Relaxed crystal structures

ZrTiO4 (P21212), relaxed in r2SCAN:
{"group": "P2_12_12", "cell": {"a": 4.738, "b": 5.096, "c": 5.648}, "sites": [["Zr", "2a", 0, 0, 0.0769], ["Ti", "2b", 0, 0.5, 0.4305], ["O", "4c", 0.2169, 0.6607, 0.1493], ["O", "4c", 0.2381, 0.1772, 0.375]]}
